Relaxed structures: R-3m Sr3V2O8(0001) on F-43m AlAs(110)

4 cells of Sr3V2O8(0001) on 5 of AlAs(110), with [1-210] along [001]; the film is strained by +3.7% and +1.6% in the plane and −1.3% along its normal. The learned potential PET-MAD placed the film on the substrate, for up to three pairs of terminations. DFT then relaxed up to 6 Å on each side of the interface, with the rest of the substrate held and the rest of the film rigid, and the same atoms of each slab alone.

The strained slab of R-3m Sr3V2O8(0001) alone (96 O, 36 Sr and 24 V atoms), relaxed in r2SCAN+rVV10:
156
Lattice="0 5.6672 0 -20.0365 0 0 0 0 32" pbc="T T F"
Sr -14.93 0.517 6.996
Sr -4.912 0.519 6.995
Sr -10.436 3.308 6.959
Sr -0.417 3.308 6.96
O -18.133 4.083 7.167
O -8.116 4.084 7.169
O -12.497 4.88 7.207
O -2.479 4.88 7.206
O -15.333 3.673 7.319
O -5.316 3.674 7.316
O -10.203 0.823 7.501
O -0.185 0.824 7.505
O -2.705 1.95 7.589
O -12.722 1.95 7.588
O -17.056 1.514 7.695
O -7.039 1.515 7.693
V -16.876 3.207 7.926
V -6.857 3.208 7.925
V -11.809 0.562 8.02
V -1.792 0.562 8.021
O -10.189 3.517 9.216
O -0.169 3.521 9.216
Sr -18.481 0.115 9.325
Sr -8.462 0.115 9.324
O -14.872 0.274 9.253
O -4.857 0.275 9.252
Sr -13.507 3.657 9.409
Sr -3.492 3.657 9.409
O -16.936 3.616 9.588
O -6.914 3.615 9.588
O -11.891 0.233 9.676
O -1.877 0.231 9.677
V -15.111 0.539 10.904
V -5.094 0.539 10.904
V -10.159 3.27 10.89
V -0.141 3.272 10.89
O -16.775 0.531 11.347
O -6.758 0.533 11.347
O -19.444 1.779 11.305
O -9.429 1.775 11.305
O -14.42 2.047 11.344
O -4.402 2.046 11.344
O -11.79 3.275 11.441
O -1.773 3.272 11.439
O -19.283 4.59 11.521
O -9.26 4.586 11.519
O -14.272 4.886 11.596
O -4.256 4.886 11.596
Sr -11.774 0.504 12.035
Sr -1.756 0.504 12.035
Sr -16.784 3.338 12.035
Sr -6.765 3.338 12.035
Sr -18.462 0.479 13.378
Sr -8.444 0.479 13.378
Sr -13.453 3.312 13.378
Sr -3.435 3.312 13.378
O -13.482 0.511 14.009
O -3.463 0.511 14.009
O -15.908 1.892 13.998
O -10.94 1.921 14.003
O -5.89 1.892 13.998
O -0.921 1.921 14.003
O -18.491 3.345 14.009
O -8.473 3.345 14.009
O -10.899 4.725 13.998
O -0.88 4.725 13.998
O -15.949 4.755 14.003
O -5.93 4.755 14.003
V -15.114 0.484 14.57
V -5.096 0.484 14.57
V -10.105 3.318 14.57
V -0.087 3.318 14.57
O -18.439 0.499 15.772
O -8.421 0.499 15.772
O -13.43 3.333 15.772
O -3.412 3.333 15.772
Sr -11.78 0.491 16.017
Sr -1.761 0.491 16.017
Sr -16.789 3.325 16.017
Sr -6.771 3.325 16.017
O -15.136 0.48 16.262
O -5.117 0.48 16.262
O -10.127 3.313 16.262
O -0.108 3.313 16.262
V -18.461 0.496 17.464
V -8.443 0.496 17.464
V -13.452 3.329 17.464
V -3.434 3.329 17.464
O -10.075 0.459 18.024
O -0.057 0.459 18.024
O -17.629 1.894 18.03
O -12.654 1.926 18.037
O -7.611 1.894 18.03
O -2.636 1.926 18.037
O -15.084 3.293 18.024
O -5.066 3.293 18.024
O -12.62 4.728 18.03
O -2.602 4.728 18.03
O -17.663 4.76 18.037
O -7.645 4.76 18.037
Sr -15.114 0.504 18.657
Sr -5.096 0.504 18.657
Sr -10.105 3.338 18.657
Sr -0.086 3.338 18.657
Sr -11.784 0.479 19.999
Sr -1.765 0.479 19.999
Sr -16.793 3.312 19.999
Sr -6.774 3.312 19.999
O -14.297 2.015 20.477
O -4.279 2.015 20.477
O -19.306 4.848 20.477
O -9.288 4.848 20.477
O -16.788 0.411 20.647
O -6.769 0.411 20.647
O -11.778 3.245 20.647
O -1.76 3.245 20.647
O -19.139 2 20.671
O -9.121 2 20.671
O -14.13 4.833 20.671
O -4.112 4.833 20.671
V -18.439 0.502 21.128
V -8.421 0.502 21.128
V -13.43 3.336 21.128
V -3.412 3.336 21.128
O -11.598 0.153 22.399
O -1.58 0.153 22.399
O -16.607 2.986 22.399
O -6.589 2.986 22.399
Sr -15.051 0.804 22.68
Sr -5.033 0.804 22.68
Sr -10.042 3.637 22.68
Sr -0.024 3.637 22.68
O -18.576 0.249 22.794
O -8.558 0.249 22.794
O -13.567 3.083 22.794
O -3.549 3.083 22.794
V -11.692 0.552 24.052
V -1.673 0.552 24.052
V -16.701 3.386 24.052
V -6.682 3.386 24.052
O -11.274 2.181 24.387
O -1.256 2.181 24.387
O -16.284 5.015 24.387
O -6.265 5.015 24.387
O -13.292 0.229 24.583
O -3.274 0.229 24.583
O -18.301 3.063 24.583
O -8.283 3.063 24.583
O -15.623 2.329 24.852
O -5.605 2.329 24.852
O -10.614 5.163 24.852
O -0.596 5.163 24.852
Sr -18.36 0.587 25.045
Sr -8.341 0.587 25.045
Sr -13.351 3.42 25.045
Sr -3.332 3.42 25.045
